Relaxed surfaces of YAlFe11 (P4/nmm)

Miller indices refer to the conventional cell with roughly a = 4.1 Å, c = 20.6 Å. A slab's termination, or an adsorbate's site, needn't be the most stable one. Unless it was free, the lattice is the bulk crystal's, which may come from another functional.

A (113) slab (8 Al, 88 Fe and 8 Y atoms, net moment 238.2 μB), relaxed in r2SCAN with the first 52 atoms held:
104
Lattice="5.8756 0 0 2.9378 22.4484 0 0 0 29.6283" pbc="T T F"
Al 2.938 3.56 12.227
Fe 2.938 11.008 12.212
Fe 5.876 10.982 12.201
Fe 4.407 15.407 12.493
Fe 7.344 15.407 12.493
Y 5.876 4.374 12.575
Fe 2.938 19.803 12.772
Fe 5.876 19.803 12.772
Fe 1.469 1.676 13.02
Fe 4.407 1.676 13.02
Fe 1.469 9.238 13.054
Fe 4.407 9.238 13.054
Fe 2.938 13.56 13.302
Fe 5.876 13.56 13.301
Y 2.938 6.54 13.499
Fe 4.407 17.956 13.581
Fe 7.344 17.956 13.581
Al 5.876 7.355 13.847
Fe 2.938 22.355 13.862
Fe 5.876 22.381 13.873
Fe 4.407 11.712 14.11
Fe 7.344 11.712 14.11
Fe 2.938 16.105 14.388
Fe 5.876 16.105 14.388
Fe 4.407 20.498 14.666
Fe 7.344 20.498 14.666
Al 5.876 2.406 14.929
Fe 2.938 9.829 14.903
Fe 5.876 9.854 14.914
Fe 4.407 14.253 15.195
Fe 7.344 14.253 15.195
Y 2.938 3.221 15.276
Fe 2.938 18.65 15.474
Fe 5.876 18.649 15.474
Fe 1.469 0.523 15.722
Fe 4.407 0.523 15.722
Fe 1.469 8.085 15.756
Fe 4.407 8.085 15.756
Fe 2.938 12.406 16.003
Fe 5.876 12.407 16.004
Y 5.876 5.387 16.201
Fe 4.407 16.803 16.283
Fe 7.344 16.803 16.283
Al 2.938 6.201 16.549
Fe 2.938 21.227 16.574
Fe 5.876 21.202 16.564
Fe 1.469 10.558 16.811
Fe 4.407 10.558 16.811
Fe 2.938 14.951 17.09
Fe 5.876 14.952 17.09
Fe 4.407 19.345 17.368
Fe 7.344 19.345 17.368
Fe 4.324 11.9 7.719
Fe 7.427 11.9 7.719
Y 2.938 9.393 8.068
Al 5.876 9.973 8.302
Fe 4.392 14.179 8.786
Fe 7.359 14.179 8.786
Fe 5.876 12.286 9.547
Fe 2.938 12.25 9.58
Fe 4.405 16.595 9.873
Fe 7.346 16.595 9.873
Fe 1.45 10.431 10.314
Fe 4.426 10.431 10.314
Fe 2.938 14.736 10.631
Fe 5.876 14.749 10.623
Y 5.876 7.975 10.769
Fe 4.405 19.082 10.958
Fe 7.346 19.082 10.958
Al 2.938 8.598 11.118
Fe 4.416 12.884 11.461
Fe 7.335 12.884 11.461
Fe 2.938 17.259 11.696
Fe 5.876 17.267 11.699
Fe 4.398 21.622 12.035
Fe 7.353 21.622 12.035
Fe 2.938 8.737 17.496
Fe 5.876 8.679 17.505
Al 2.938 1.174 17.65
Fe 4.407 13.103 17.888
Fe 7.344 13.103 17.888
Y 5.876 1.843 17.957
Fe 2.938 17.484 18.125
Fe 5.876 17.483 18.128
Fe 4.4 21.787 18.479
Fe 7.351 21.787 18.479
Fe 2.938 11.289 18.611
Fe 5.876 11.267 18.604
Fe 4.41 15.629 18.952
Fe 7.341 15.629 18.952
Fe 2.938 19.988 19.272
Fe 5.876 20.023 19.293
Fe 2.938 13.796 19.704
Fe 5.876 13.782 19.702
Fe 4.414 18.113 20.008
Fe 7.337 18.113 20.008
Al 2.938 22.38 20.453
Y 2.938 0.544 20.686
Fe 2.938 16.264 20.76
Fe 5.876 16.252 20.77
Fe 4.412 20.488 21.218
Fe 7.339 20.488 21.218
Fe 2.938 18.683 21.825
Fe 5.876 18.696 21.82

A (103) slab (6 Al, 66 Fe and 6 Y atoms, net moment 177.9 μB), relaxed in r2SCAN with the first 32 atoms held:
78
Lattice="4.1547 0 0 0 24.1165 0 0 0 25.6245" pbc="T T F"
Fe 1.039 8.076 10.823
Al 1.039 0.093 10.857
Fe 3.116 16.177 10.861
Al 3.116 4.699 11.211
Fe 1.039 12.731 11.207
Fe 3.116 20.832 11.245
Fe 3.116 9.291 11.557
Fe 1.039 17.359 11.575
Fe 1.039 5.915 11.945
Fe 3.116 13.917 11.923
Fe 1.039 21.919 11.901
Fe 1.039 10.475 12.271
Fe 3.116 18.543 12.289
Y 1.039 2.867 12.532
Fe 3.116 7.026 12.616
Fe 1.039 15.104 12.639
Fe 3.116 11.657 12.985
Fe 1.039 19.735 13.009
Y 3.116 23.894 13.093
Fe 1.039 8.218 13.335
Fe 3.116 16.286 13.353
Fe 3.116 4.842 13.724
Fe 1.039 12.843 13.701
Fe 3.116 20.846 13.679
Fe 3.116 9.402 14.05
Fe 1.039 17.47 14.068
Fe 1.039 5.928 14.38
Fe 3.116 14.03 14.418
Al 1.039 22.062 14.414
Al 3.116 2.552 14.768
Fe 1.039 10.583 14.764
Fe 3.116 18.685 14.802
Al 3.116 7.105 7.586
Fe 1.039 14.808 7.848
Fe 3.116 22.808 7.815
Fe 3.116 11.318 8.168
Fe 1.039 19.334 8.222
Fe 1.039 8.246 8.304
Fe 3.116 16.085 8.403
Fe 1.039 24.065 8.395
Fe 1.039 12.558 8.795
Fe 3.116 20.621 8.852
Y 1.039 5.249 8.961
Fe 3.116 9.132 9.161
Fe 1.039 17.111 9.163
Fe 3.116 13.764 9.315
Y 3.116 1.836 9.357
Fe 1.039 21.85 9.401
Fe 1.039 10.353 9.722
Fe 3.116 18.38 9.705
Fe 3.116 6.958 10.133
Fe 3.116 23.055 10.09
Fe 1.039 14.942 10.182
Fe 3.116 11.541 10.508
Fe 1.039 19.583 10.527
Fe 3.116 7.178 15.098
Fe 1.039 15.22 15.116
Fe 3.116 11.819 15.443
Fe 1.039 3.706 15.534
Fe 1.039 19.802 15.492
Fe 1.039 8.38 15.92
Fe 3.116 16.408 15.902
Fe 3.116 4.911 16.224
Y 1.039 0.808 16.268
Fe 1.039 12.996 16.31
Fe 3.116 9.65 16.462
Fe 1.039 17.629 16.464
Y 3.116 21.512 16.664
Fe 1.039 6.139 16.773
Fe 3.116 14.203 16.83
Fe 3.116 2.696 17.23
Fe 1.039 10.676 17.221
Fe 3.116 18.514 17.321
Fe 3.116 7.427 17.403
Fe 1.039 15.443 17.457
Fe 1.039 3.953 17.809
Fe 3.116 11.953 17.776
Al 1.039 19.656 18.039
